Relaxed point defects in ZnIn2SnO6 (R3)

Each is one defect in a periodic cell, named by the atoms that it adds and removes. Nearby atoms may have rearranged, and its site needn't be the most stable one. Unless it was free, the lattice is the bulk crystal's, which may come from another functional.

Ni in place of one In atom (In11NiO36Sn6Zn6, charge -1, atomic moments summing to 2 μB), relaxed in r2SCAN:
60
Lattice="-2.6992 7.7919 -4.7756 -5.3984 6.2335 4.7756 5.3984 6.2335 4.7756" pbc="T T T"
Zn -2.7 7.794 -4.681
O -3.466 9.205 -3.119
Sn -2.705 10.829 -2.177
Ni -2.699 7.793 -1.727
O -1.618 6.263 -0.778
O 0.764 7.649 -0.767
O -1.915 9.499 -0.778
O 1.101 10.844 -0.782
O -4.305 10.861 -0.765
O -1.96 12.297 -0.775
Zn -2.674 4.737 -0.045
Zn -5.347 9.298 -0.046
Zn -0.072 9.332 -0.039
Zn -2.697 14.018 0.015
In -0.03 6.232 0.828
In -2.697 10.908 0.836
In 2.706 10.9 0.831
O -1.048 4.548 1.649
O 1.949 6.138 1.638
O 1.648 9.253 1.644
O -0.723 10.848 1.645
O -3.629 12.655 1.648
O -1.055 13.933 1.634
O -3.435 15.499 1.636
O 1.794 3.297 1.652
O -3.426 6.131 1.654
O -0.894 7.984 1.664
O -3.769 9.27 1.654
O -6.145 10.837 1.661
O 1.863 12.656 1.651
O -6.493 13.992 1.664
Sn -2.707 7.798 2.57
Sn 2.704 7.788 2.572
Sn -5.462 12.518 2.593
Sn 0.072 12.506 2.581
Sn -2.701 17.151 2.583
In -2.695 4.672 3.16
In 2.688 4.673 3.165
In -5.398 9.37 3.158
In 0.002 9.363 3.154
In -2.696 14.014 3.155
O 3.541 6.444 3.991
O -1.855 6.451 3.996
O -4.296 7.742 3.992
O 1.109 7.736 3.996
O -1.959 9.209 3.996
O 3.444 9.204 3.992
O -4.567 11.139 4.003
O 0.85 11.106 4
O -1.563 12.422 3.995
O 0.835 13.855 3.983
O -1.845 15.788 3.992
O -1.955 18.551 3.996
Zn -2.7 10.933 4.79
In -2.704 7.797 5.606
In 2.699 7.807 5.607
In 0.029 12.479 5.591
O 1.789 9.536 6.419
O -1.059 10.829 6.414
O -0.895 14.213 6.407

Ni in place of one In atom (In11NiO36Sn6Zn6, charge +1), loosely relaxed in r2SCAN:
60
Lattice="-2.6992 7.7919 -4.7756 -5.3984 6.2335 4.7756 5.3984 6.2335 4.7756" pbc="T T T"
O -1.206 7.777 -3.057
O -3.454 9.114 -3.056
Sn -2.726 10.844 -2.187
Ni -2.719 7.79 -1.852
O -1.77 6.387 -0.885
O -1.974 9.314 -0.897
O 0.73 7.641 -0.756
O -4.291 10.852 -0.773
O -1.962 12.223 -0.756
O 1.093 10.843 -0.739
Zn -2.7 4.737 -0.026
Zn -5.332 9.292 -0.035
Zn -0.088 9.325 -0.011
Zn -2.723 13.999 0.019
In 2.72 10.887 0.832
In -0.009 6.252 0.867
In -2.741 10.925 0.868
O -1.067 4.561 1.625
O -3.434 6.129 1.647
O 1.97 6.129 1.633
O -3.783 9.269 1.638
O -0.739 10.82 1.614
O -1.068 13.908 1.633
O 1.764 3.294 1.657
O -0.906 7.983 1.657
O 1.647 9.265 1.662
O -6.151 10.856 1.673
O -3.659 12.675 1.659
O 1.905 12.723 1.708
O -3.469 15.486 1.655
Sn -2.718 7.8 2.57
Sn 2.708 7.791 2.568
Sn -5.472 12.525 2.604
Sn 0.043 12.481 2.568
Sn -2.707 17.13 2.589
In -2.706 4.662 3.158
In 2.683 4.663 3.168
In -0.007 9.347 3.175
In -5.407 9.38 3.155
In -2.712 14.022 3.173
O 0.994 13.897 3.87
O -1.893 6.446 4.021
O 3.529 6.443 3.996
O 1.094 7.703 3.984
O -4.308 7.753 3.996
O -1.986 9.232 3.986
O 3.447 9.198 4.021
O 0.834 11.123 3.991
O -4.636 11.171 4.028
O -1.525 12.457 4.008
O -1.826 15.778 3.997
O -1.962 18.537 4.008
Zn -2.716 10.953 4.8
In -2.719 7.824 5.598
In 2.662 7.781 5.6
In 0.019 12.439 5.619
O 1.788 9.521 6.42
O -1.071 10.805 6.431
O -0.874 14.212 6.387
Zn -0.008 12.467 9.498

Ni in place of one In atom (In11NiO36Sn6Zn6, charge +3), loosely relaxed in r2SCAN:
60
Lattice="-2.6992 7.7919 -4.7756 -5.3984 6.2335 4.7756 5.3984 6.2335 4.7756" pbc="T T T"
O -3.368 9.221 -3.22
Sn -2.72 10.924 -2.27
Ni -2.65 7.947 -2.042
O -1.888 9.394 -1.057
O 0.697 7.595 -0.787
O -4.28 10.815 -0.793
O 1.095 10.826 -0.75
O -1.959 12.254 -0.807
O -3.863 7.489 -0.716
O -2.606 6.816 -0.608
Zn -0.06 9.314 -0.06
Zn -2.74 14.01 0.001
Zn -5.447 9.532 0.229
In -2.659 10.866 0.775
In 2.654 10.934 0.847
In 0.108 6.257 0.939
O 1.77 3.364 1.563
O -1.105 4.631 1.584
O 2.071 6.153 1.598
O -0.927 7.957 1.597
O -3.796 9.314 1.642
O -0.701 10.768 1.575
O -3.48 12.658 1.616
O -3.52 6.088 1.702
O 1.642 9.258 1.658
O 1.885 12.797 1.669
O -6.499 13.958 1.687
O -3.436 15.431 1.676
O -6.208 10.913 1.754
O -0.916 13.938 1.805
Sn -2.736 7.786 2.538
Sn -5.265 12.528 2.48
Sn 2.737 7.822 2.569
Sn 0.067 12.366 2.559
Sn -2.684 17.087 2.606
In -2.707 4.661 3.208
In 2.704 4.655 3.154
In -0.011 9.288 3.158
In -5.396 9.391 3.247
In -2.632 14.027 3.221
O -1.98 9.219 3.944
O -1.89 6.449 4.01
O 3.552 6.445 3.953
O 1.112 7.673 3.984
O -4.282 7.759 3.989
O 3.44 9.212 4.033
O 0.809 11.087 4.017
O -4.664 11.223 4.017
O -1.464 12.449 4.036
O -1.963 18.517 4.017
O -1.824 15.789 4.068
Zn -2.696 10.913 4.778
Zn 2.558 10.795 4.945
In 2.695 7.737 5.589
In -2.687 7.856 5.587
In -0.079 12.379 5.725
O 1.82 9.481 6.448
O -1.078 10.714 6.43
O -0.831 14.256 6.39
Zn 0.011 12.473 9.385

Ni in place of one In atom (In11NiO36Sn6Zn6, charge -3, atomic moments summing to 2 μB), loosely relaxed in r2SCAN:
60
Lattice="-2.6992 7.7919 -4.7756 -5.3984 6.2335 4.7756 5.3984 6.2335 4.7756" pbc="T T T"
Zn -2.699 7.794 -4.676
O -3.463 9.191 -3.124
Sn -2.705 10.823 -2.183
Ni -2.701 7.789 -1.728
O -1.627 6.268 -0.785
O 0.757 7.652 -0.766
O -1.915 9.488 -0.783
O 1.097 10.836 -0.778
O -4.306 10.853 -0.765
O -1.966 12.291 -0.773
Zn -2.672 4.741 -0.026
Zn -5.349 9.301 -0.026
Zn -0.074 9.333 -0.019
Zn -2.698 14.013 0.027
In -0.032 6.233 0.835
In -2.696 10.907 0.844
In 2.704 10.898 0.833
O 1.795 3.303 1.646
O -1.05 4.544 1.643
O -3.419 6.123 1.648
O 1.953 6.128 1.63
O -3.777 9.269 1.649
O 1.641 9.254 1.639
O -0.716 10.84 1.64
O -3.627 12.664 1.642
O -1.058 13.931 1.629
O -3.43 15.487 1.63
O -0.89 7.996 1.656
O -6.142 10.833 1.655
O 1.873 12.664 1.65
O -6.499 13.992 1.656
Sn -2.706 7.798 2.563
Sn 2.704 7.787 2.563
Sn -5.464 12.52 2.587
Sn 0.075 12.506 2.574
Sn -2.703 17.149 2.573
In -2.692 4.671 3.167
In 2.688 4.672 3.173
In -5.399 9.372 3.167
In 0.002 9.363 3.165
In -2.696 14.015 3.164
O 3.546 6.446 3.992
O -1.852 6.452 3.996
O -4.3 7.737 3.994
O 1.105 7.727 3.994
O -1.966 9.214 3.997
O 3.439 9.21 3.995
O -4.567 11.145 4.003
O 0.858 11.111 4.001
O -1.561 12.42 3.996
O 0.841 13.863 3.977
O -1.836 15.79 3.992
O -1.958 18.553 3.998
Zn -2.701 10.937 4.799
In -2.702 7.8 5.61
In 2.695 7.807 5.609
In 0.031 12.481 5.595
O 1.796 9.548 6.413
O -1.064 10.831 6.408
O -0.887 14.227 6.399

Ni in place of one In atom (In11NiO36Sn6Zn6, charge -2, atomic moments summing to 1.1 μB), loosely relaxed in r2SCAN:
60
Lattice="-2.6992 7.7919 -4.7756 -5.3984 6.2335 4.7756 5.3984 6.2335 4.7756" pbc="T T T"
Zn -2.69 7.793 -4.5
O -3.469 9.295 -3.257
Sn -2.708 10.776 -2.174
O 0.761 7.641 -0.77
Ni -2.749 7.744 -0.834
O -4.304 10.848 -0.753
O 1.096 10.815 -0.812
O -1.958 12.282 -0.774
O -1.56 6.22 -0.714
O -1.896 9.509 -0.709
Zn -2.679 4.697 0.033
Zn -0.03 9.327 -0.004
Zn -5.408 9.364 0.043
Zn -2.691 14.01 0.008
In 2.69 10.897 0.824
In 0.003 6.202 0.857
In -2.687 10.929 0.86
O -6.386 13.931 1.507
O -3.441 6.119 1.643
O 1.969 6.129 1.64
O 1.639 9.237 1.632
O 1.793 12.61 1.554
O -1.063 13.936 1.629
O -3.407 15.498 1.618
O 1.798 3.274 1.675
O -1.043 4.541 1.676
O -0.867 7.984 1.659
O -3.773 9.295 1.672
O -6.16 10.818 1.674
O -0.72 10.852 1.666
O -3.625 12.655 1.653
Sn -2.7 7.799 2.548
Sn 2.702 7.785 2.579
Sn -5.483 12.527 2.583
Sn 0.089 12.53 2.573
Sn -2.695 17.151 2.576
In -2.699 14.005 3.149
In -2.692 4.679 3.193
In 2.694 4.664 3.182
In -5.395 9.357 3.207
In 0.008 9.381 3.161
O -1.811 6.461 3.948
O 3.539 6.445 3.98
O -4.274 7.727 3.974
O 1.103 7.742 3.993
O -1.948 9.214 3.992
O 3.419 9.227 3.968
O -4.554 11.134 4.007
O 0.866 11.136 4.004
O -1.571 12.414 3.992
O 0.712 13.899 4.033
O -1.863 15.782 3.993
O -1.963 18.541 3.983
Zn -2.696 10.925 4.785
In -2.68 7.799 5.584
In 2.69 7.805 5.596
In -0.011 12.474 5.613
O 1.796 9.546 6.409
O -1.074 10.809 6.398
O -0.9 14.222 6.423

Ni in place of one In atom (In11NiO36Sn6Zn6, atomic moments summing to 1 μB), loosely relaxed in r2SCAN:
60
Lattice="-2.6992 7.7919 -4.7756 -5.3984 6.2335 4.7756 5.3984 6.2335 4.7756" pbc="T T T"
O -3.474 9.209 -3.161
O -1.181 7.779 -3.015
Sn -2.726 10.827 -2.198
Ni -2.706 7.79 -1.801
O -1.63 6.268 -0.777
O 0.763 7.651 -0.755
O -1.963 9.382 -0.848
O -4.298 10.856 -0.768
O -1.964 12.245 -0.764
O 1.099 10.85 -0.747
Zn -0.019 0.021 0.016
Zn -2.669 4.733 -0.047
Zn -5.325 9.293 -0.045
Zn -0.088 9.325 -0.031
Zn -2.708 14.002 0.011
In -0.027 6.235 0.844
In -2.723 10.915 0.847
In 2.726 10.901 0.838
O 1.96 6.133 1.628
O -3.766 9.268 1.648
O -0.729 10.839 1.627
O -1.055 13.926 1.632
O 1.784 3.289 1.667
O -1.059 4.556 1.651
O -3.424 6.138 1.661
O -0.892 7.988 1.671
O 1.657 9.267 1.653
O -6.135 10.851 1.667
O -3.644 12.668 1.657
O 1.912 12.707 1.715
O -3.456 15.496 1.654
Sn -2.701 7.803 2.58
Sn 2.714 7.787 2.556
Sn -5.458 12.512 2.624
Sn 0.063 12.497 2.569
Sn -2.708 17.145 2.592
In -2.701 4.667 3.16
In 2.679 4.667 3.162
In -5.393 9.376 3.159
In 0.009 9.356 3.164
In -2.699 14.026 3.162
O 0.984 13.897 3.895
O -1.882 6.445 4.031
O 3.533 6.437 3.979
O -4.293 7.748 4
O 1.104 7.714 3.986
O -1.958 9.221 3.999
O 3.445 9.2 3.979
O -4.562 11.142 4.015
O 0.848 11.124 3.993
O -1.513 12.463 4.006
O -1.822 15.789 3.994
O -1.962 18.556 4.013
Zn -2.69 10.947 4.794
In -2.718 7.807 5.614
In 2.676 7.81 5.59
In 0.044 12.452 5.611
O 1.778 9.541 6.417
O -1.064 10.82 6.42
O -0.866 14.212 6.383

Ni in place of one In atom (In11NiO36Sn6Zn6, charge +2, atomic moments summing to 2.8 μB), loosely relaxed in r2SCAN:
60
Lattice="-2.6992 7.7919 -4.7756 -5.3984 6.2335 4.7756 5.3984 6.2335 4.7756" pbc="T T T"
O -3.46 9.196 -3.185
O -1.193 7.756 -3.045
Sn -2.749 10.845 -2.215
Ni -2.705 7.759 -1.779
O -1.986 9.287 -0.906
O -1.687 6.293 -0.821
O 0.724 7.635 -0.761
O -4.302 10.84 -0.782
O -1.98 12.216 -0.762
O 1.088 10.84 -0.735
Zn -0.017 0.032 0.003
Zn -2.704 4.715 0.018
Zn -5.354 9.333 0.025
Zn -0.07 9.317 0
Zn -2.73 14.002 0.027
In 2.705 10.9 0.833
In 0 6.229 0.864
In -2.743 10.932 0.858
O -1.086 4.572 1.628
O -3.452 6.145 1.622
O 1.974 6.123 1.624
O -0.911 7.987 1.632
O -3.785 9.272 1.626
O -0.745 10.807 1.61
O -3.634 12.688 1.646
O 1.764 3.276 1.671
O 1.634 9.263 1.653
O -6.153 10.851 1.668
O 1.904 12.719 1.749
O -1.048 13.928 1.653
O -3.461 15.477 1.656
Sn -2.719 7.802 2.563
Sn 2.706 7.788 2.555
Sn -5.439 12.513 2.59
Sn 0.025 12.459 2.551
Sn -2.719 17.128 2.591
In -2.721 4.669 3.168
In 2.669 4.66 3.178
In 0 9.348 3.174
In -5.406 9.371 3.176
In -2.71 14.03 3.183
O 1.044 13.962 3.839
O -1.889 6.446 4.007
O 3.533 6.442 3.978
O -4.295 7.748 3.989
O 1.089 7.702 3.982
O -1.973 9.224 3.981
O 3.426 9.218 3.985
O -4.588 11.156 4.007
O 0.838 11.157 3.999
O -1.506 12.469 4.01
O -1.823 15.789 4.003
O -1.983 18.557 4.01
Zn -2.705 10.936 4.795
In -2.718 7.806 5.606
In 2.658 7.806 5.581
In -0.027 12.408 5.67
O 1.772 9.55 6.408
O -1.103 10.777 6.42
O -0.87 14.217 6.376
